Relaxed point defects in Ag2Sr2ZrS5 (C2/m)

Each is one defect in a periodic cell, named by the atoms that it adds and removes. Nearby atoms may have rearranged, and its site needn't be the most stable one. Unless it was free, the lattice is the bulk crystal's, which may come from another functional.

S in place of one Zr atom (Ag10S26Sr10Zr4, charge +1, atomic moments summing to 0.8 μB), loosely relaxed in r2SCAN:
50
Lattice="-5.1684 0 8.8921 -6.5118 9.7379 0.002 -6.5118 -9.7379 0.002" pbc="T T T"
Zr -6.455 -1.913 0.015
Zr -6.472 1.937 0.012
Zr -6.759 5.798 0.04
Zr -6.771 -5.764 0.064
S -8.287 -3.791 0.537
S -8.288 3.808 0.526
S -1.812 -2.15 0.592
S -8.17 0.007 0.558
S -1.815 2.166 0.604
Sr -3.311 0.004 2.255
S -5.56 -5.932 2.369
Sr -9.922 -5.802 2.379
Sr -9.926 5.817 2.361
S -5.585 5.953 2.376
S -5.68 -1.985 2.485
Sr -9.748 -1.877 2.488
Sr -9.766 1.884 2.477
S -5.673 1.996 2.48
S -12.05 -0.004 2.694
Ag -13.502 1.933 3.149
Ag -13.489 -1.889 3.198
Ag -6.892 4.065 3.356
Ag -6.853 -4.059 3.459
Ag -6.728 0.015 3.597
S -9.05 -7.819 4.509
S -9.053 3.903 4.545
S -9.054 7.794 4.505
S -9.07 -3.889 4.551
S -8.903 0.012 4.685
Ag -11.598 -3.947 5.062
Ag -4.992 -1.918 5.112
Ag -11.52 -0.026 5.119
Ag -4.993 1.941 5.109
Ag -11.565 3.901 5.07
S -12.414 -5.864 6.505
S -12.373 -1.976 6.512
S -12.368 1.971 6.509
S -12.412 5.86 6.486
Sr -8.312 -5.853 6.59
Sr -14.624 -0.006 6.562
S -5.835 0.003 6.616
Sr -8.298 5.85 6.607
Sr -8.3 -2.008 6.743
Sr -8.295 2.016 6.75
S -16.548 -1.683 8.437
S -16.54 1.66 8.425
S -10.057 -3.931 8.467
S -17.789 0.003 8.471
S -9.951 0.01 8.46
S -10.063 3.946 8.469

Ag in place of one S atom (Ag11S24Sr10Zr5, charge +1), loosely relaxed in r2SCAN:
50
Lattice="-5.1684 0 8.8921 -6.5118 9.7379 0.002 -6.5118 -9.7379 0.002" pbc="T T T"
Zr -6.465 -5.744 0.04
Zr -6.491 -1.833 0.028
Zr -6.491 2.018 0.011
S -8.157 -3.846 0.535
S -1.669 -1.87 0.5
S -8.196 0.066 0.51
S -1.679 1.966 0.526
S -8.197 3.959 0.517
Sr -9.823 -5.819 2.33
Sr -9.725 -1.935 2.337
Ag -12.971 -1.035 2.326
Sr -9.845 2.012 2.334
Sr -9.872 5.899 2.337
Sr -3.414 0.042 2.359
S -5.581 5.938 2.356
S -5.713 -5.848 2.457
S -5.714 -1.918 2.455
S -5.703 2.057 2.456
Ag -13.317 1.565 2.83
Ag -6.884 0.116 3.531
Ag -6.644 -3.828 3.813
Ag -6.581 4.078 3.831
S -8.953 -7.75 4.428
Ag -13.026 -2.796 4.352
S -9.054 3.976 4.432
S -8.991 7.811 4.441
S -9.083 -3.879 4.47
S -9.207 0.018 4.451
Ag -11.785 0.055 4.568
Ag -11.479 3.848 5.078
Ag -4.769 2.193 5.244
Ag -4.775 -1.896 5.341
Ag -11.067 -4.189 5.933
S -6.056 0.1 6.316
S -12.383 -1.846 6.52
Sr -14.703 0.053 6.527
S -12.296 1.918 6.462
Sr -8.54 1.977 6.543
S -12.422 5.892 6.473
S -12.689 -5.915 6.611
Sr -8.132 -5.874 6.576
Sr -8.339 -1.903 6.572
Sr -8.39 5.879 6.734
S -9.94 -3.879 8.405
S -16.486 1.973 8.404
S -9.982 3.965 8.45
S -16.52 -1.78 8.451
S -9.964 0.046 8.475
Zr -5.231 0.159 8.591
Zr -11.714 5.891 8.881

Ag in place of one S atom (Ag11S24Sr10Zr5, charge +3), relaxed in r2SCAN:
50
Lattice="-5.1684 0 8.8921 -6.5118 9.7379 0.002 -6.5118 -9.7379 0.002" pbc="T T T"
S -8.136 -0.004 0.439
S -8.12 -3.978 0.477
S -8.118 3.983 0.485
S -8.06 7.914 0.646
S -8.029 -7.948 0.699
Sr -3.693 0.004 2.189
S -5.428 -5.986 2.349
Sr -9.819 -5.879 2.29
Sr -9.524 -2.024 2.291
Sr -9.56 2.03 2.279
Sr -9.845 5.881 2.293
S -5.395 6.007 2.334
S -5.869 -2.021 2.451
S -5.855 2.021 2.461
Ag -13.772 0.021 3.007
Ag -6.751 4.289 3.467
Ag -6.699 -4.25 3.582
Ag -6.803 0.011 3.71
Ag -13.211 -2.543 3.939
Ag -13.212 2.563 3.967
S -9.026 -7.905 4.394
S -9.258 0.006 4.37
S -9.021 7.916 4.368
S -8.985 -3.937 4.48
S -8.985 3.941 4.463
Ag -4.962 -2.083 4.993
Ag -4.96 2.195 4.979
Ag -11.564 -0.034 5.193
Ag -11.272 -4.261 5.357
Ag -11.248 4.15 5.429
S -5.993 0.023 6.272
S -12.418 -2.043 6.423
S -12.422 2.005 6.449
S -12.486 5.977 6.548
S -12.543 -5.977 6.585
Sr -8.371 -1.948 6.574
Sr -14.756 -0.003 6.631
Sr -8.387 1.949 6.558
Sr -8.269 -5.84 6.671
Sr -8.283 5.837 6.662
S -9.997 0.003 8.332
S -9.946 -3.905 8.425
S -16.445 -1.848 8.44
S -16.447 1.85 8.442
S -9.941 3.898 8.432
Zr -5.211 -0.004 8.521
Zr -11.662 -1.964 8.845
Zr -11.603 -5.881 8.89
Zr -11.648 1.981 8.858
Zr -11.624 5.9 8.887

Ag in place of one S atom (Ag11S24Sr10Zr5, charge +2, atomic moments summing to 0.6 μB), loosely relaxed in r2SCAN:
50
Lattice="-5.1684 0 8.8921 -6.5118 9.7379 0.002 -6.5118 -9.7379 0.002" pbc="T T T"
Zr -6.457 -5.872 0.004
S -8.135 -3.942 0.503
S -8.167 0.001 0.468
S -8.136 3.955 0.496
S -8.063 -7.904 0.606
S -8.047 7.94 0.639
Sr -9.815 -5.869 2.299
S -5.494 -5.932 2.347
Sr -9.669 -1.981 2.294
Sr -3.554 0.011 2.301
Sr -9.682 1.996 2.304
Sr -9.834 5.889 2.306
S -5.488 5.944 2.349
S -5.803 -2.019 2.46
S -5.802 2.033 2.459
Ag -13.328 -0.08 2.559
Ag -6.825 0.012 3.62
Ag -6.67 -4.226 3.698
Ag -6.714 4.23 3.658
Ag -13.157 2.348 3.908
Ag -13.164 -2.439 3.985
S -9.052 -7.837 4.428
S -9.028 -3.911 4.448
S -9.222 0.007 4.41
S -9.058 7.846 4.428
S -9.055 3.932 4.456
Ag -11.679 -0.016 4.857
Ag -4.962 -2.114 5.049
Ag -4.949 2.174 5.042
Ag -11.257 -4.145 5.48
Ag -11.273 4.089 5.561
S -6.026 0.014 6.25
S -12.382 -1.962 6.464
S -12.398 1.952 6.465
S -12.576 -5.94 6.569
Sr -8.259 -5.858 6.637
Sr -8.415 -1.923 6.557
Sr -14.739 0.001 6.567
Sr -8.408 1.938 6.563
S -12.569 5.972 6.572
Sr -8.275 5.87 6.655
S -9.941 -3.901 8.408
S -16.456 -1.848 8.413
S -9.966 0.006 8.425
S -16.453 1.871 8.41
S -9.948 3.914 8.411
Zr -5.202 0.014 8.479
Zr -11.645 -1.956 8.891
Zr -11.658 1.939 8.891
Zr -11.611 5.866 8.891

Ag in place of one Sr atom (Ag11S25Sr9Zr5, charge -1), loosely relaxed in r2SCAN:
50
Lattice="-5.1684 0 8.8921 -6.5118 9.7379 0.002 -6.5118 -9.7379 0.002" pbc="T T T"
Zr -6.497 -5.86 0.011
Zr -6.554 -1.924 0.017
Zr -6.558 1.91 0.021
Zr -6.506 5.859 0.009
S -8.215 -3.872 0.535
S -1.704 -1.946 0.526
S -1.691 1.947 0.523
S -8.214 3.869 0.53
S -8.181 -0.006 0.583
Sr -9.875 -5.826 2.263
Sr -9.876 -1.958 2.323
Sr -3.364 0.007 2.278
Sr -9.87 1.964 2.326
Sr -9.859 5.833 2.273
S -5.688 -5.792 2.434
S -5.631 -1.96 2.413
S -12.179 0.002 2.408
S -5.648 1.961 2.417
S -5.702 5.801 2.432
Ag -13.233 -1.99 3.643
Ag -13.251 2.004 3.613
Ag -6.684 -0.009 3.679
Ag -6.684 -3.815 3.778
Ag -6.689 3.832 3.778
S -9.134 -7.73 4.414
S -9.123 7.753 4.428
S -9.097 -3.938 4.464
S -9.079 0.001 4.466
S -9.099 3.948 4.479
Ag -11.511 0 5.111
Ag -11.486 -3.901 5.218
Ag -11.498 3.866 5.211
Ag -4.949 -1.901 5.313
Ag -4.962 1.876 5.293
Ag -14.417 0.018 5.467
S -12.544 -5.835 6.518
S -12.433 -1.933 6.504
S -6.098 -0.003 6.538
S -12.46 1.919 6.51
S -12.551 5.824 6.517
Sr -8.322 -5.968 6.643
Sr -8.389 -1.987 6.625
Sr -8.385 1.984 6.624
Sr -8.311 5.973 6.647
S -10.001 -3.919 8.408
S -16.537 -1.97 8.428
S -9.993 0.003 8.418
S -16.544 1.961 8.431
S -10.013 3.917 8.402
Zr -18.134 -0.015 8.865

Ag in place of one Zr atom (Ag11S25Sr10Zr4, charge -3), relaxed in r2SCAN:
50
Lattice="-5.1684 0 8.8921 -6.5118 9.7379 0.002 -6.5118 -9.7379 0.002" pbc="T T T"
Zr -6.51 -5.912 0.001
Zr -6.507 -1.972 0.008
S -8.175 -3.839 0.546
S -1.79 -2.186 0.531
S -8.212 0.005 0.536
S -1.786 2.188 0.529
S -8.173 3.85 0.55
Sr -3.211 0.006 2.174
Sr -9.88 -5.811 2.291
Sr -9.898 -1.941 2.27
Sr -9.893 1.952 2.276
Sr -9.887 5.822 2.3
S -5.697 -5.757 2.44
S -5.624 -1.876 2.387
S -12.126 0.011 2.382
S -5.611 1.887 2.371
S -5.699 5.767 2.439
Ag -13.324 -1.9 3.445
Ag -13.315 1.905 3.485
Ag -6.663 -3.715 3.774
Ag -6.649 3.714 3.767
Ag -6.606 0.031 3.858
S -9.097 -7.787 4.449
S -9.101 -3.871 4.447
S -9.096 0.002 4.445
S -9.092 7.795 4.443
S -9.087 3.882 4.452
Ag -11.587 -0.031 5.031
Ag -11.545 -3.71 5.122
Ag -11.531 3.727 5.115
Ag -4.872 -1.903 5.41
Ag -4.869 1.895 5.431
S -12.491 -5.763 6.452
S -12.576 -1.882 6.522
S -6.063 -0.007 6.51
S -12.567 1.882 6.503
S -12.495 5.765 6.453
Sr -8.303 -5.812 6.592
Sr -8.297 -1.941 6.619
Sr -8.291 1.937 6.622
Sr -8.308 5.828 6.604
Sr -14.977 -0.007 6.719
S -10.015 -3.839 8.344
S -10.011 3.844 8.343
S -16.405 -2.18 8.363
S -9.98 0.002 8.359
S -16.395 2.193 8.361
Ag -11.666 -9.718 8.886
Zr -11.684 1.979 8.883
Zr -11.678 5.92 8.89

Ag in place of one Zr atom (Ag11S25Sr10Zr4, charge -2, atomic moments summing to 0.8 μB), relaxed in r2SCAN:
50
Lattice="-5.1684 0 8.8921 -6.5118 9.7379 0.002 -6.5118 -9.7379 0.002" pbc="T T T"
Zr -6.519 -5.926 0.002
Zr -6.502 -1.967 0.007
S -8.17 -3.866 0.53
S -1.765 -2.106 0.528
S -8.204 0.005 0.529
S -1.783 2.132 0.53
S -8.179 3.868 0.514
Sr -3.263 0.006 2.204
Sr -9.885 -5.825 2.301
Sr -9.866 -1.969 2.256
Sr -9.856 1.981 2.258
Sr -9.877 5.841 2.299
S -5.685 -5.775 2.427
S -5.657 -1.886 2.407
S -12.095 0.015 2.381
S -5.649 1.895 2.386
S -5.696 5.776 2.429
Ag -13.327 -1.898 3.433
Ag -13.307 1.916 3.499
Ag -6.67 -3.762 3.771
Ag -6.651 3.744 3.777
Ag -6.628 0.035 3.858
S -9.098 -7.791 4.444
S -9.102 -3.882 4.449
S -9.094 0.002 4.448
S -9.091 3.889 4.445
S -9.087 7.799 4.449
Ag -11.565 -0.036 5.03
Ag -11.546 -3.736 5.11
Ag -11.526 3.77 5.119
Ag -4.88 -1.912 5.393
Ag -4.868 1.905 5.438
S -12.489 -5.771 6.463
S -12.541 -1.889 6.507
S -6.088 -0.005 6.509
S -12.531 1.891 6.486
S -12.504 5.781 6.467
Sr -8.313 -5.831 6.593
Sr -8.331 -1.976 6.637
Sr -8.323 1.977 6.637
Sr -8.303 5.832 6.593
Sr -14.926 -0.002 6.689
S -10.012 -3.863 8.38
S -16.409 -2.127 8.363
S -9.984 0.002 8.363
S -16.42 2.112 8.366
S -10.019 3.874 8.362
Ag -11.671 -9.723 8.888
Zr -11.686 1.976 8.884
Zr -11.672 5.931 8.892

Sr in place of one S atom (Ag10S24Sr11Zr5, charge +4), loosely relaxed in r2SCAN:
50
Lattice="-5.1684 0 8.8921 -6.5118 9.7379 0.002 -6.5118 -9.7379 0.002" pbc="T T T"
Zr -6.584 -5.751 0.005
Zr -6.596 -1.928 0.013
Zr -0.032 -0.001 0.031
Zr -6.622 5.885 0.013
S -8.331 -3.903 0.457
S -1.768 -1.9 0.455
S -8.244 -0.014 0.573
S -8.249 3.898 0.587
S -8.27 -7.743 0.758
Sr -10.291 -5.716 1.904
Sr -3.655 -0.119 1.928
Sr -9.86 1.927 2.139
Sr -9.964 -1.972 2.307
Sr -9.848 5.949 2.312
S -5.521 -5.844 2.355
S -5.819 -1.999 2.419
S -12.19 0.076 2.428
S -5.709 1.881 2.405
S -5.906 5.939 2.471
Ag -7.214 -4.033 2.936
Ag -7.074 3.871 3.296
Sr -7.288 -7.608 3.597
Ag -13.383 -1.751 3.67
Ag -6.693 -0.238 3.891
S -9.12 -4.67 4.359
S -9.224 8.258 4.377
S -9.144 0.065 4.455
S -9.197 3.818 4.546
Ag -11.584 4.681 4.819
Ag -5.442 2.094 4.914
Ag -11.408 -3.841 5.072
Ag -10.839 1.956 5.244
Ag -11.193 -0.862 5.291
Ag -4.872 -2.132 5.372
S -12.927 1.93 6.433
S -12.436 -5.8 6.504
S -12.726 -2.109 6.532
S -5.92 0.053 6.476
Sr -8.452 5.818 6.532
Sr -8.311 -1.908 6.614
S -12.707 5.874 6.551
Sr -8.143 1.978 6.835
Sr -14.947 -0.147 6.895
Sr -8.455 -5.729 6.967
S -10.18 0.05 8.205
S -10.226 3.875 8.192
S -10.107 -7.793 8.359
S -10.078 -3.802 8.448
S -16.589 -1.997 8.473
Zr -11.827 1.949 8.826

Sr in place of one Ag atom (Ag9S25Sr11Zr5, charge +1), loosely relaxed in r2SCAN:
50
Lattice="-5.1684 0 8.8921 -6.5118 9.7379 0.002 -6.5118 -9.7379 0.002" pbc="T T T"
Zr -6.495 -5.801 0.03
Zr -6.523 -1.979 0.019
Zr -12.992 -0.003 0.048
Zr -6.513 1.98 0.023
Zr -6.495 5.808 0.029
S -8.162 -0.001 0.533
S -8.198 -3.953 0.565
S -1.683 -1.928 0.553
S -1.678 1.923 0.554
S -8.191 3.956 0.566
Sr -9.86 -5.842 2.343
Sr -9.718 -1.978 2.28
Sr -3.426 0.003 2.291
Sr -9.718 1.983 2.273
Sr -9.866 5.844 2.342
S -5.604 -5.799 2.439
S -5.683 -1.997 2.41
S -5.679 2.003 2.414
S -5.591 5.812 2.434
S -11.999 0.005 2.453
Ag -7.015 -7.803 3.083
Ag -7.02 7.809 3.059
Ag -6.587 0.003 3.602
Ag -6.726 -3.951 3.79
Ag -6.745 3.991 3.767
S -9.069 -7.796 4.459
S -9.121 -3.847 4.513
S -8.845 -0.002 4.469
S -9.128 3.848 4.513
S -9.066 7.798 4.452
Ag -4.97 -2.004 5.136
Ag -4.99 1.996 5.102
Ag -11.59 3.638 5.115
Ag -11.558 -3.681 5.163
Sr -11.445 0 5.312
S -12.397 -5.806 6.495
S -5.765 0.003 6.523
S -12.391 5.79 6.495
Sr -8.434 -5.794 6.628
S -12.767 -2.058 6.635
Sr -8.126 -1.973 6.642
Sr -8.134 1.967 6.639
S -12.761 2.052 6.64
Sr -8.434 5.792 6.623
Sr -15.067 -0.003 6.663
S -10.066 -0.001 8.2
S -9.979 -3.863 8.412
S -9.982 3.865 8.409
S -16.503 -1.975 8.48
S -16.505 1.978 8.478

Sr in place of one Zr atom (Ag10S25Sr11Zr4, charge -2), loosely relaxed in r2SCAN:
50
Lattice="-5.1684 0 8.8921 -6.5118 9.7379 0.002 -6.5118 -9.7379 0.002" pbc="T T T"
Zr -6.513 -5.84 0.007
Zr -6.509 -1.956 0.009
S -8.175 -3.851 0.54
S -1.795 -2.17 0.524
S -8.22 0.007 0.512
S -1.799 2.171 0.524
S -8.174 3.862 0.541
Sr -9.882 -5.815 2.291
Sr -9.859 -1.95 2.309
Sr -3.364 0.007 2.267
Sr -9.855 1.964 2.313
Sr -9.886 5.828 2.3
S -5.677 -5.759 2.424
S -5.658 -1.918 2.396
S -5.654 1.938 2.377
S -5.681 5.77 2.42
S -12.06 0.016 2.62
Ag -13.359 -1.958 3.401
Ag -13.371 1.979 3.42
Ag -6.655 -3.758 3.801
Ag -6.631 0.035 3.752
Ag -6.651 3.769 3.797
S -9.102 -7.79 4.448
S -9.095 -3.9 4.448
S -9.097 0.004 4.443
S -9.086 7.8 4.446
S -9.092 3.908 4.451
Ag -11.54 -3.761 5.094
Ag -11.564 -0.025 5.139
Ag -11.536 3.767 5.09
Ag -4.819 -1.977 5.469
Ag -4.839 1.954 5.47
S -6.128 -0.012 6.273
S -12.502 -5.766 6.469
S -12.534 -1.93 6.514
S -12.531 1.928 6.496
S -12.513 5.765 6.471
Sr -8.302 -5.826 6.59
Sr -8.337 -1.946 6.582
Sr -14.824 0.004 6.625
Sr -8.331 1.949 6.586
Sr -8.297 5.823 6.598
S -10.015 -3.859 8.348
S -10.014 3.868 8.349
S -16.392 -2.17 8.368
S -9.972 0 8.386
S -16.39 2.18 8.372
Sr -11.679 -9.733 8.892
Zr -11.678 1.962 8.879
Zr -11.682 5.844 8.89

Zr in place of one Ag atom (Ag9S25Sr10Zr6, charge +3), loosely relaxed in r2SCAN:
50
Lattice="-5.1684 0 8.8921 -6.5118 9.7379 0.002 -6.5118 -9.7379 0.002" pbc="T T T"
Zr -6.499 -5.836 0.009
Zr -6.499 5.837 0.003
Zr -6.519 -1.962 0.057
Zr -6.517 1.971 0.053
S -8.2 -3.871 0.431
S -8.198 3.872 0.428
S -8.202 -0.002 0.458
S -1.662 -1.918 0.555
S -1.664 1.914 0.554
Sr -9.853 -5.837 2.291
Sr -9.805 -1.973 2.252
Sr -3.327 -0.002 2.317
Sr -9.807 1.974 2.252
Sr -9.851 5.839 2.291
S -5.631 -5.808 2.37
S -5.72 -1.911 2.382
S -5.715 1.903 2.374
S -5.642 5.817 2.372
S -12.106 0.016 2.923
Ag -6.683 -3.979 3.705
Ag -13.266 -2.096 3.678
Ag -6.665 0.002 3.749
Ag -13.294 2.139 3.67
Ag -6.702 3.975 3.678
S -9.143 -7.792 4.434
S -9.06 -3.835 4.432
S -9.064 3.834 4.435
S -9.131 7.786 4.431
S -9.06 -0.005 4.559
Ag -11.405 -3.848 5.222
Ag -4.973 -2.085 5.17
Ag -4.991 2.09 5.155
Ag -11.407 3.815 5.239
Zr -11.392 0.001 5.381
S -12.582 -1.898 6.39
S -5.879 0.001 6.442
S -12.601 1.883 6.393
S -12.463 -5.772 6.482
S -12.462 5.771 6.48
Sr -8.43 -5.824 6.56
Sr -15.102 -0.003 6.592
Sr -8.414 5.821 6.559
Sr -8.196 -2.019 6.677
Sr -8.191 2.013 6.671
S -10.144 0.004 7.971
S -10.01 -3.857 8.379
S -10.009 3.86 8.373
S -16.53 -1.912 8.469
S -16.53 1.915 8.468
Zr -5.23 -0.002 8.777

Zr in place of one Sr atom (Ag10S25Sr9Zr6, charge +2), loosely relaxed in r2SCAN:
50
Lattice="-5.1684 0 8.8921 -6.5118 9.7379 0.002 -6.5118 -9.7379 0.002" pbc="T T T"
Zr -6.438 -1.918 0.075
Zr -6.442 1.935 0.068
S -8.25 0.004 0.427
S -8.209 -3.903 0.494
S -1.627 -1.993 0.462
S -1.633 1.99 0.47
S -8.207 3.902 0.497
Sr -9.879 -5.841 2.279
S -5.617 -5.843 2.293
Sr -9.869 -1.935 2.306
Sr -3.291 0 2.289
Sr -9.871 1.93 2.304
Sr -9.877 5.847 2.287
S -5.626 5.837 2.302
S -12.26 0.001 2.385
S -5.69 -1.939 2.478
S -5.682 1.936 2.468
Ag -13.379 -2.089 3.493
Ag -13.373 2.093 3.502
Ag -6.783 0.009 3.745
Ag -6.684 -4.012 3.762
Ag -6.675 4.004 3.775
S -9.132 -3.956 4.435
S -9.13 3.945 4.433
S -9.182 -0.001 4.473
S -8.972 -8.072 4.761
S -8.971 8.071 4.756
Ag -11.666 -0.01 5.009
Ag -4.938 -1.913 5.167
Ag -4.94 1.912 5.173
Ag -11.502 3.604 5.25
Ag -11.493 -3.597 5.257
S -12.395 -5.782 6.402
S -12.397 5.784 6.397
S -6.041 -0.002 6.476
Sr -8.341 -5.831 6.619
Sr -8.288 -1.964 6.553
S -12.704 -1.78 6.608
S -12.705 1.771 6.598
Sr -8.286 1.96 6.558
Sr -8.344 5.829 6.615
Zr -14.693 -0.002 6.711
S -16.33 -1.777 8.265
S -16.312 1.762 8.257
S -10.009 3.831 8.348
S -10.016 -3.833 8.352
S -9.983 0.001 8.399
Zr -11.793 -5.748 8.848
Zr -18.059 0.002 8.822
Zr -11.777 5.752 8.838
